Relaxed structures from a DFT study of SiCl2I2 adsorbed on Ni/Si-terminated NiSi(111)

They can include metastable forms and reference structures, such as a clean host or a free molecule. Learned potentials proposed many of the starting structures, and made any amorphous part.

A slab (Cl2I2Ni42Si49), relaxed in rev-vdW-DF2 with the first 51 atoms held:
95
Lattice="12.2077 0 0 -3.6401 9.4845 0 0 0 27.5" pbc="T T F"
Si 10.925 0.632 6
Si 5.643 3.794 6
Si 0.36 6.955 6
Ni 10.224 2.833 6.214
Ni 4.942 5.995 6.214
Ni -0.341 9.156 6.214
Si 5.426 0.475 6.349
Si 0.144 3.637 6.349
Si 7.069 6.798 6.349
Si 1.746 1.488 6.425
Si 8.671 4.65 6.425
Si 3.389 7.811 6.425
Ni 3.874 2.291 6.56
Ni -1.409 5.453 6.56
Ni 5.516 8.614 6.56
Si 8.455 1.331 6.774
Si 3.172 4.492 6.774
Si -2.11 7.654 6.774
Ni 6.365 2.25 7.511
Ni 1.083 5.412 7.511
Ni 8.008 8.573 7.511
Ni -0.119 1.743 7.78
Ni 6.806 4.905 7.78
Ni 1.523 8.066 7.78
Si 9.998 2.662 8.517
Si 4.716 5.824 8.517
Si -0.567 8.985 8.517
Ni 2.372 1.702 8.731
Ni 9.297 4.863 8.731
Ni 4.015 8.025 8.731
Si 6.102 0.357 8.942
Si 4.499 2.505 8.866
Si 0.82 3.518 8.942
Si -0.783 5.667 8.866
Si 7.745 6.68 8.942
Si 6.142 8.828 8.866
Ni 8.229 1.16 9.077
Ni 2.947 4.321 9.077
Ni -2.336 7.483 9.077
Si 0.603 0.2 9.291
Si 7.528 3.361 9.291
Si 2.246 6.522 9.291
Ni 10.721 1.119 10.028
Ni 5.438 4.28 10.028
Ni 0.156 7.441 10.028
Ni 4.236 0.612 10.296
Ni -1.046 3.773 10.296
Ni 5.879 6.934 10.296
Si 2.147 1.531 11.033
Si 9.072 4.692 11.033
Si 3.789 7.854 11.033
Ni 6.724 0.554 11.228
Ni 1.434 3.724 11.245
Ni 8.367 6.878 11.226
Si 8.861 1.337 11.421
Si 3.577 4.5 11.417
Si -1.705 7.673 11.41
Si 5.174 2.363 11.49
Si -0.11 5.542 11.458
Si 6.812 8.688 11.489
Ni 0.381 0.001 11.573
Ni 7.306 3.165 11.573
Ni 2.027 6.328 11.574
Si -0.312 2.219 11.782
Si 6.609 5.386 11.8
Si 1.324 8.549 11.796
Ni 4.489 6.296 12.537
Ni -0.799 9.459 12.548
Ni 9.752 3.133 12.554
Ni -1.993 5.785 12.829
Ni 3.296 2.609 12.86
Ni 4.928 8.931 12.861
Si 6.556 0.293 13.635
Si 8.204 6.61 13.631
Ni 5.716 2.522 13.724
Si 1.288 3.418 13.655
Ni 0.456 5.676 13.682
Ni 7.367 8.84 13.716
Si 0.934 0.036 13.934
Si 7.849 3.187 13.944
Si 2.589 6.369 13.931
Si 9.496 1.227 14.037
Ni -0.504 1.853 13.972
Si 4.219 4.406 14.042
Ni 6.431 5.022 13.996
Si -1.059 7.553 14.033
Ni 1.148 8.181 13.988
Si -1.068 4.073 14.142
Si 4.196 0.901 14.248
Si 5.842 7.225 14.243
I 9.635 4.503 16.861
I 1.467 4.257 17.41
Cl 11.388 1.396 17.762
Si -0.712 3.409 18.108
Cl -1.02 3.768 20.1

A slab (Cl2I2Ni42Si49), relaxed in rev-vdW-DF2 with the first 51 atoms held:
95
Lattice="12.2077 0 0 -3.6401 9.4845 0 0 0 27.5" pbc="T T F"
Si 10.925 0.632 6
Si 5.643 3.794 6
Si 0.36 6.955 6
Ni 10.224 2.833 6.214
Ni 4.942 5.995 6.214
Ni -0.341 9.156 6.214
Si 5.426 0.475 6.349
Si 0.144 3.637 6.349
Si 7.069 6.798 6.349
Si 1.746 1.488 6.425
Si 8.671 4.65 6.425
Si 3.389 7.811 6.425
Ni 3.874 2.291 6.56
Ni -1.409 5.453 6.56
Ni 5.516 8.614 6.56
Si 8.455 1.331 6.774
Si 3.172 4.492 6.774
Si -2.11 7.654 6.774
Ni 6.365 2.25 7.511
Ni 1.083 5.412 7.511
Ni 8.008 8.573 7.511
Ni -0.119 1.743 7.78
Ni 6.806 4.905 7.78
Ni 1.523 8.066 7.78
Si 9.998 2.662 8.517
Si 4.716 5.824 8.517
Si -0.567 8.985 8.517
Ni 2.372 1.702 8.731
Ni 9.297 4.863 8.731
Ni 4.015 8.025 8.731
Si 6.102 0.357 8.942
Si 4.499 2.505 8.866
Si 0.82 3.518 8.942
Si -0.783 5.667 8.866
Si 7.745 6.68 8.942
Si 6.142 8.828 8.866
Ni 8.229 1.16 9.077
Ni 2.947 4.321 9.077
Ni -2.336 7.483 9.077
Si 0.603 0.2 9.291
Si 7.528 3.361 9.291
Si 2.246 6.522 9.291
Ni 10.721 1.119 10.028
Ni 5.438 4.28 10.028
Ni 0.156 7.441 10.028
Ni 4.236 0.612 10.296
Ni -1.046 3.773 10.296
Ni 5.879 6.934 10.296
Si 2.147 1.531 11.033
Si 9.072 4.692 11.033
Si 3.789 7.854 11.033
Ni 6.725 0.554 11.226
Ni 1.434 3.726 11.247
Ni 8.367 6.878 11.222
Si 8.862 1.338 11.422
Si 3.578 4.502 11.416
Si -1.705 7.675 11.407
Si 5.175 2.361 11.492
Si -0.11 5.543 11.46
Si 6.812 8.688 11.49
Ni 0.38 0.001 11.573
Ni 7.307 3.168 11.577
Ni 2.027 6.329 11.578
Si -0.312 2.218 11.78
Si 6.608 5.387 11.8
Si 1.326 8.551 11.795
Ni 4.487 6.298 12.54
Ni -0.795 9.461 12.545
Ni 9.75 3.134 12.559
Ni -1.993 5.786 12.825
Ni 3.296 2.608 12.859
Ni 4.928 8.932 12.86
Si 6.555 0.3 13.633
Si 8.204 6.612 13.625
Ni 5.715 2.526 13.725
Si 1.289 3.423 13.653
Ni 0.454 5.674 13.69
Ni 7.37 8.842 13.717
Si 0.937 0.042 13.931
Si 2.586 6.364 13.941
Si 9.496 1.224 14.039
Ni -0.507 1.855 13.969
Si 7.848 3.194 13.954
Si 4.219 4.405 14.037
Ni 6.429 5.024 13.996
Si -1.059 7.556 14.022
Ni 1.15 8.183 13.985
Si -1.074 4.078 14.144
Si 5.843 7.228 14.241
Si 4.193 0.902 14.26
I 9.577 4.421 16.82
I 1.122 2.947 17.5
Cl 0.288 6.525 17.665
Si -0.492 4.681 18.086
Cl -0.951 4.583 20.08

A slab (Cl2I2Ni42Si49), relaxed in rev-vdW-DF2 with the first 51 atoms held:
95
Lattice="12.2077 0 0 -3.6401 9.4845 0 0 0 27.5" pbc="T T F"
Si 10.925 0.632 6
Si 5.643 3.794 6
Si 0.36 6.955 6
Ni 10.224 2.833 6.214
Ni 4.942 5.995 6.214
Ni -0.341 9.156 6.214
Si 5.426 0.475 6.349
Si 0.144 3.637 6.349
Si 7.069 6.798 6.349
Si 1.746 1.488 6.425
Si 8.671 4.65 6.425
Si 3.389 7.811 6.425
Ni 3.874 2.291 6.56
Ni -1.409 5.453 6.56
Ni 5.516 8.614 6.56
Si 8.455 1.331 6.774
Si 3.172 4.492 6.774
Si -2.11 7.654 6.774
Ni 6.365 2.25 7.511
Ni 1.083 5.412 7.511
Ni 8.008 8.573 7.511
Ni -0.119 1.743 7.78
Ni 6.806 4.905 7.78
Ni 1.523 8.066 7.78
Si 9.998 2.662 8.517
Si 4.716 5.824 8.517
Si -0.567 8.985 8.517
Ni 2.372 1.702 8.731
Ni 9.297 4.863 8.731
Ni 4.015 8.025 8.731
Si 6.102 0.357 8.942
Si 4.499 2.505 8.866
Si 0.82 3.518 8.942
Si -0.783 5.667 8.866
Si 7.745 6.68 8.942
Si 6.142 8.828 8.866
Ni 8.229 1.16 9.077
Ni 2.947 4.321 9.077
Ni -2.336 7.483 9.077
Si 0.603 0.2 9.291
Si 7.528 3.361 9.291
Si 2.246 6.522 9.291
Ni 10.721 1.119 10.028
Ni 5.438 4.28 10.028
Ni 0.156 7.441 10.028
Ni 4.236 0.612 10.296
Ni -1.046 3.773 10.296
Ni 5.879 6.934 10.296
Si 2.147 1.531 11.033
Si 9.072 4.692 11.033
Si 3.789 7.854 11.033
Ni 6.724 0.554 11.228
Ni 1.434 3.724 11.245
Ni 8.367 6.878 11.226
Si 8.861 1.337 11.421
Si 3.577 4.5 11.417
Si -1.705 7.673 11.41
Si 5.174 2.363 11.49
Si -0.111 5.542 11.458
Si 6.812 8.688 11.489
Ni 0.381 0.002 11.573
Ni 7.306 3.165 11.573
Ni 2.027 6.328 11.574
Si -0.311 2.219 11.782
Si 6.609 5.386 11.8
Si 1.324 8.549 11.796
Ni 4.489 6.296 12.538
Ni -0.798 9.459 12.548
Ni 9.752 3.133 12.554
Ni -1.993 5.784 12.829
Ni 3.296 2.609 12.86
Ni 4.928 8.931 12.861
Si 6.556 0.293 13.635
Si 8.204 6.61 13.631
Ni 5.716 2.522 13.724
Si 1.288 3.418 13.655
Ni 0.456 5.676 13.682
Ni 7.368 8.84 13.716
Si 0.934 0.036 13.934
Si 7.848 3.188 13.944
Si 2.589 6.368 13.931
Si 9.496 1.228 14.037
Ni -0.504 1.852 13.972
Si 4.219 4.406 14.043
Ni 6.431 5.022 13.996
Si -1.059 7.553 14.033
Ni 1.148 8.181 13.988
Si -1.068 4.073 14.142
Si 4.197 0.901 14.247
Si 5.842 7.225 14.243
I 9.64 4.492 16.864
I 1.473 4.245 17.406
Cl 11.394 1.384 17.753
Si -0.705 3.396 18.105
Cl -1.008 3.749 20.098

A slab (Cl2I2Ni42Si49), relaxed in rev-vdW-DF2 with the first 51 atoms held:
95
Lattice="12.2077 0 0 -3.6401 9.4845 0 0 0 27.5" pbc="T T F"
Si 10.925 0.632 6
Si 5.643 3.794 6
Si 0.36 6.955 6
Ni 10.224 2.833 6.214
Ni 4.942 5.995 6.214
Ni -0.341 9.156 6.214
Si 5.426 0.475 6.349
Si 0.144 3.637 6.349
Si 7.069 6.798 6.349
Si 1.746 1.488 6.425
Si 8.671 4.65 6.425
Si 3.389 7.811 6.425
Ni 3.874 2.291 6.56
Ni -1.409 5.453 6.56
Ni 5.516 8.614 6.56
Si 8.455 1.331 6.774
Si 3.172 4.492 6.774
Si -2.11 7.654 6.774
Ni 6.365 2.25 7.511
Ni 1.083 5.412 7.511
Ni 8.008 8.573 7.511
Ni -0.119 1.743 7.78
Ni 6.806 4.905 7.78
Ni 1.523 8.066 7.78
Si 9.998 2.662 8.517
Si 4.716 5.824 8.517
Si -0.567 8.985 8.517
Ni 2.372 1.702 8.731
Ni 9.297 4.863 8.731
Ni 4.015 8.025 8.731
Si 6.102 0.357 8.942
Si 4.499 2.505 8.866
Si 0.82 3.518 8.942
Si -0.783 5.667 8.866
Si 7.745 6.68 8.942
Si 6.142 8.828 8.866
Ni 8.229 1.16 9.077
Ni 2.947 4.321 9.077
Ni -2.336 7.483 9.077
Si 0.603 0.2 9.291
Si 7.528 3.361 9.291
Si 2.246 6.522 9.291
Ni 10.721 1.119 10.028
Ni 5.438 4.28 10.028
Ni 0.156 7.441 10.028
Ni 4.236 0.612 10.296
Ni -1.046 3.773 10.296
Ni 5.879 6.934 10.296
Si 2.147 1.531 11.033
Si 9.072 4.692 11.033
Si 3.789 7.854 11.033
Ni 6.724 0.554 11.226
Ni 1.441 3.715 11.229
Ni 8.358 6.886 11.246
Si 8.86 1.35 11.41
Si 3.579 4.498 11.421
Si -1.705 7.662 11.418
Si 5.169 2.365 11.488
Si -0.109 5.524 11.49
Si 6.814 8.704 11.457
Ni 0.385 0.005 11.574
Ni 7.306 3.163 11.573
Ni 2.024 6.327 11.574
Si -0.318 2.226 11.796
Si 6.614 5.38 11.781
Si 1.326 8.547 11.8
Ni 9.767 3.136 12.547
Ni -0.793 9.457 12.537
Ni 4.47 6.295 12.554
Ni 4.933 8.947 12.829
Ni 3.286 2.608 12.861
Ni -1.987 5.77 12.86
Si 6.562 0.286 13.631
Si 1.274 3.454 13.636
Ni 5.725 2.516 13.716
Ni 0.434 5.683 13.724
Si 8.214 6.577 13.656
Ni 7.383 8.837 13.68
Si 0.948 0.046 13.931
Si 7.859 3.197 13.934
Si 2.566 6.349 13.945
Si 9.507 1.23 14.033
Ni -0.494 1.857 13.988
Si 4.213 4.388 14.037
Ni 6.421 5.013 13.971
Si -1.063 7.567 14.042
Ni 1.149 8.183 13.996
Si 5.859 7.234 14.138
Si 4.2 0.901 14.242
Si -1.086 4.062 14.248
I 4.39 7.666 16.864
I 8.432 7.401 17.393
Cl 6.135 4.552 17.759
Si 6.253 6.565 18.101
Cl 5.95 6.928 20.093

A slab (Cl2I2Ni42Si49), relaxed in rev-vdW-DF2 with the first 51 atoms held:
95
Lattice="12.2077 0 0 -3.6401 9.4845 0 0 0 27.5" pbc="T T F"
Si 10.925 0.632 6
Si 5.643 3.794 6
Si 0.36 6.955 6
Ni 10.224 2.833 6.214
Ni 4.942 5.995 6.214
Ni -0.341 9.156 6.214
Si 5.426 0.475 6.349
Si 0.144 3.637 6.349
Si 7.069 6.798 6.349
Si 1.746 1.488 6.425
Si 8.671 4.65 6.425
Si 3.389 7.811 6.425
Ni 3.874 2.291 6.56
Ni -1.409 5.453 6.56
Ni 5.516 8.614 6.56
Si 8.455 1.331 6.774
Si 3.172 4.492 6.774
Si -2.11 7.654 6.774
Ni 6.365 2.25 7.511
Ni 1.083 5.412 7.511
Ni 8.008 8.573 7.511
Ni -0.119 1.743 7.78
Ni 6.806 4.905 7.78
Ni 1.523 8.066 7.78
Si 9.998 2.662 8.517
Si 4.716 5.824 8.517
Si -0.567 8.985 8.517
Ni 2.372 1.702 8.731
Ni 9.297 4.863 8.731
Ni 4.015 8.025 8.731
Si 6.102 0.357 8.942
Si 4.499 2.505 8.866
Si 0.82 3.518 8.942
Si -0.783 5.667 8.866
Si 7.745 6.68 8.942
Si 6.142 8.828 8.866
Ni 8.229 1.16 9.077
Ni 2.947 4.321 9.077
Ni -2.336 7.483 9.077
Si 0.603 0.2 9.291
Si 7.528 3.361 9.291
Si 2.246 6.522 9.291
Ni 10.721 1.119 10.028
Ni 5.438 4.28 10.028
Ni 0.156 7.441 10.028
Ni 4.236 0.612 10.296
Ni -1.046 3.773 10.296
Ni 5.879 6.934 10.296
Si 2.147 1.531 11.033
Si 9.072 4.692 11.033
Si 3.789 7.854 11.033
Ni 6.724 0.555 11.223
Ni 1.443 3.715 11.226
Ni 8.359 6.887 11.247
Si 8.86 1.352 11.407
Si 3.579 4.5 11.422
Si -1.705 7.664 11.416
Si 5.17 2.365 11.49
Si -0.107 5.523 11.492
Si 6.815 8.704 11.46
Ni 0.384 0.006 11.578
Ni 7.306 3.163 11.573
Ni 2.024 6.33 11.577
Si -0.317 2.228 11.795
Si 6.613 5.38 11.78
Si 1.325 8.548 11.8
Ni 9.77 3.138 12.545
Ni -0.796 9.459 12.54
Ni 4.467 6.295 12.559
Ni 4.932 8.947 12.825
Ni 3.285 2.609 12.86
Ni -1.987 5.769 12.858
Si 6.562 0.288 13.625
Si 1.272 3.462 13.633
Ni 5.727 2.519 13.716
Ni 0.432 5.687 13.725
Si 8.214 6.584 13.653
Ni 7.379 8.835 13.69
Si 0.944 0.041 13.941
Si 7.862 3.202 13.931
Si 9.506 1.233 14.022
Ni -0.492 1.86 13.985
Si 4.213 4.385 14.039
Ni 6.418 5.016 13.969
Si 2.566 6.356 13.954
Si -1.064 7.566 14.037
Ni 1.146 8.186 13.996
Si 5.851 7.239 14.143
Si 4.201 0.905 14.242
Si -1.089 4.064 14.26
I 4.3 7.581 16.818
I 8.052 6.102 17.494
Cl 10.863 0.196 17.662
Si 6.441 7.837 18.082
Cl 5.983 7.736 20.076
